Relaxed structures: P63/mmc V2AlC(0001) on P42/mmc PtS(101)

10 cells of V2AlC(0001) on 3 of PtS(101), with [5-4-10] along [1-1-1]; the film is strained by +3.2% and −0.9% in the plane and −0.7% along its normal. The learned potential PET-MAD placed the film on the substrate, for up to three pairs of terminations. DFT then relaxed up to 6 Å on each side of the interface, with the rest of the substrate held and the rest of the film rigid, and the same atoms of each slab alone.

The interface (20 Al, 20 C, 48 Pt, 48 S and 40 V atoms), relaxed in r2SCAN+rVV10:
176
Lattice="3.4764 7.0396 0 -6.9529 7.0396 0 0 0 50.4" pbc="T T F"
S 0 3.448 7.608
S -3.477 10.487 7.608
S 0 10.487 7.608
Pt -1.739 2.14 8.399
Pt -3.474 5.553 8.416
Pt 0.003 5.553 8.416
Pt -5.215 9.18 8.399
Pt -1.739 9.18 8.399
Pt -3.474 12.593 8.416
S 0.001 0.762 9.064
S -3.476 7.801 9.064
S 0.001 7.801 9.064
S -3.475 5.122 10.619
S 0.002 5.122 10.619
S -3.475 12.161 10.619
Pt 0 0.27 11.338
Pt -1.736 3.781 11.333
Pt 1.74 3.781 11.333
Pt -3.476 7.31 11.338
Pt 0 7.31 11.338
Pt -1.736 10.821 11.333
S 0.002 2.452 12.095
S -3.475 9.491 12.095
S 0.002 9.491 12.095
S -3.476 6.826 13.6
S 0 6.826 13.6
S -3.476 13.865 13.6
Pt 0 1.975 14.356
Pt -5.215 5.495 14.356
Pt -1.738 5.495 14.356
Pt 1.738 5.495 14.356
Pt -3.476 9.015 14.356
Pt 0 9.015 14.356
S -3.476 4.164 15.112
S 0 4.164 15.112
S -3.476 11.204 15.112
S 0 1.503 16.623
S -3.476 8.543 16.623
S 0 8.543 16.623
Pt -3.476 3.692 17.379
Pt 0 3.692 17.379
Pt -5.215 7.212 17.379
Pt -1.738 7.212 17.379
Pt 1.738 7.212 17.379
Pt -3.476 10.732 17.379
S -3.476 5.881 18.135
S 0 5.881 18.135
S -3.476 12.921 18.135
S 0 3.22 19.646
S -3.476 10.259 19.646
S 0 10.259 19.646
Pt -1.738 1.889 20.402
Pt -3.476 5.409 20.402
Pt 0 5.409 20.402
Pt -5.215 8.929 20.402
Pt -1.738 8.929 20.402
Pt -3.476 12.448 20.402
S 0 0.558 21.158
S -3.476 7.598 21.158
S 0 7.598 21.158
S -3.476 4.937 22.669
S 0 4.937 22.669
S -3.476 11.976 22.669
Pt 0 0.086 23.425
Pt -1.738 3.606 23.425
Pt 1.738 3.606 23.425
Pt -3.476 7.126 23.425
Pt 0 7.126 23.425
Pt -1.738 10.646 23.425
S 0 2.275 24.181
S -3.476 9.315 24.181
S 0 9.315 24.181
S -0.01 6.629 25.691
S -3.469 6.651 25.686
S -3.493 13.688 25.695
Pt -0.056 1.805 26.447
Pt -5.218 5.315 26.422
Pt -1.749 5.289 26.423
Pt -0.039 8.826 26.447
Pt -3.41 8.855 26.448
Pt 1.731 5.314 26.496
S -3.493 3.974 27.209
S -3.446 11.039 27.25
S -0.032 3.973 27.251
S -0.173 1.286 28.662
S -0.04 8.244 28.678
S -3.375 8.363 28.671
Pt 1.702 6.783 29.195
Pt -1.833 6.905 29.463
Pt -0.356 3.359 29.696
Pt 0.065 10.303 29.71
Pt -3.218 10.396 29.666
S -3.817 5.517 30.023
Pt -5.249 8.169 30.022
S -0.075 5.588 30.054
S -3.58 12.582 30.252
V -1.942 2.776 31.901
V -5.473 6.317 31.855
V 2.201 6.932 31.947
V -0.652 7.609 31.927
V -3.412 8.452 31.858
V -1.287 10.507 31.897
V 0.714 2.134 31.968
V -2.673 5.598 31.953
V -4.072 11.18 32.026
V 0.071 4.783 32.103
C 0.988 8.166 32.923
C -1.753 8.881 32.944
C -3.157 3.95 32.994
C -3.837 6.775 32.985
C -6.654 7.473 33.001
C -4.573 9.545 33.041
C -2.45 11.692 33.01
C 1.715 5.357 33.059
C -1.067 6.058 33.082
C -0.421 3.208 33.174
V -0.894 1.561 34.135
V -4.332 5.139 34.099
V 0.557 6.568 34.14
V -2.248 7.272 34.109
V -5.016 7.92 34.092
V -0.161 9.34 34.087
V -2.909 10.032 34.123
V -3.606 12.861 34.146
V 1.254 3.708 34.185
V -1.587 4.418 34.16
Al 0.762 2.097 36.283
Al -2.02 2.801 36.283
Al 0.066 4.912 36.283
Al -2.715 5.616 36.283
Al -5.496 6.32 36.283
Al 2.152 7.024 36.283
Al -0.629 7.728 36.283
Al -3.41 8.432 36.283
Al -1.324 10.544 36.283
Al -4.106 11.248 36.283
V -0.854 1.609 38.423
V 1.232 3.721 38.423
V -1.549 4.425 38.423
V -4.33 5.129 38.423
V 0.537 6.537 38.423
V -2.244 7.241 38.423
V -5.026 7.945 38.423
V -0.159 9.353 38.423
V -2.94 10.057 38.423
V -3.635 12.873 38.423
C -0.387 3.246 39.54
C -3.168 3.95 39.54
C 1.698 5.358 39.54
C -1.083 6.062 39.54
C -3.864 6.766 39.54
C -6.645 7.47 39.54
C 1.003 8.174 39.54
C -1.778 8.878 39.54
C -4.559 9.582 39.54
C -2.473 11.693 39.54
V 0.774 2.07 40.651
V -2.007 2.774 40.651
V 0.079 4.886 40.651
V -2.702 5.59 40.651
V -5.484 6.294 40.651
V 2.165 6.998 40.651
V -0.617 7.702 40.651
V -3.398 8.405 40.651
V -1.312 10.517 40.651
V -4.093 11.221 40.651
Al -0.847 1.588 42.844
Al 1.239 3.7 42.844
Al -1.542 4.404 42.844
Al -4.323 5.108 42.844
Al 0.544 6.516 42.844
Al -2.237 7.22 42.844
Al -5.019 7.924 42.844
Al -0.152 9.331 42.844
Al -2.933 10.036 42.844
Al -3.628 12.851 42.844

The strained slab of P63/mmc V2AlC(0001) alone (20 Al, 20 C and 40 V atoms), relaxed in r2SCAN+rVV10:
80
Lattice="3.4764 7.0396 0 -6.9529 7.0396 0 0 0 24" pbc="T T F"
V 0.801 2.081 6.549
V -1.98 2.784 6.549
V 0.106 4.896 6.549
V -2.675 5.6 6.549
V -5.456 6.304 6.549
V 2.192 7.008 6.549
V -0.589 7.712 6.549
V -3.37 8.416 6.549
V -1.285 10.528 6.549
V -4.066 11.232 6.549
C -0.369 3.267 7.575
C -3.15 3.971 7.575
C 1.717 5.379 7.575
C -1.064 6.083 7.575
C -3.845 6.787 7.575
C -6.626 7.491 7.575
C 1.022 8.195 7.575
C -1.76 8.899 7.575
C -4.541 9.603 7.575
C -2.455 11.715 7.575
V -0.842 1.633 8.718
V 1.244 3.744 8.718
V -1.537 4.448 8.718
V -4.319 5.152 8.718
V 0.548 6.56 8.718
V -2.233 7.264 8.718
V -5.014 7.968 8.718
V -0.147 9.376 8.718
V -2.928 10.08 8.718
V -3.623 12.896 8.718
Al 0.775 2.124 10.873
Al -2.006 2.828 10.873
Al 0.08 4.94 10.873
Al -2.701 5.644 10.873
Al -5.482 6.348 10.873
Al 2.166 7.051 10.873
Al -0.615 7.755 10.873
Al -3.396 8.459 10.873
Al -1.311 10.571 10.873
Al -4.092 11.275 10.873
V -0.84 1.637 13.013
V 1.246 3.748 13.013
V -1.535 4.452 13.013
V -4.316 5.156 13.013
V 0.551 6.564 13.013
V -2.231 7.268 13.013
V -5.012 7.972 13.013
V -0.145 9.38 13.013
V -2.926 10.084 13.013
V -3.621 12.9 13.013
C -0.373 3.273 14.13
C -3.155 3.977 14.13
C 1.712 5.385 14.13
C -1.069 6.089 14.13
C -3.85 6.793 14.13
C -6.631 7.497 14.13
C 1.017 8.201 14.13
C -1.764 8.905 14.13
C -4.545 9.609 14.13
C -2.459 11.721 14.13
V 0.788 2.097 15.24
V -1.993 2.801 15.24
V 0.093 4.913 15.24
V -2.689 5.617 15.24
V -5.47 6.321 15.24
V 2.178 7.025 15.24
V -0.603 7.729 15.24
V -3.384 8.433 15.24
V -1.298 10.544 15.24
V -4.079 11.248 15.24
Al -0.833 1.615 17.434
Al 1.253 3.727 17.434
Al -1.528 4.431 17.434
Al -4.31 5.135 17.434
Al 0.558 6.543 17.434
Al -2.224 7.247 17.434
Al -5.005 7.951 17.434
Al -0.138 9.359 17.434
Al -2.919 10.063 17.434
Al -3.614 12.879 17.434
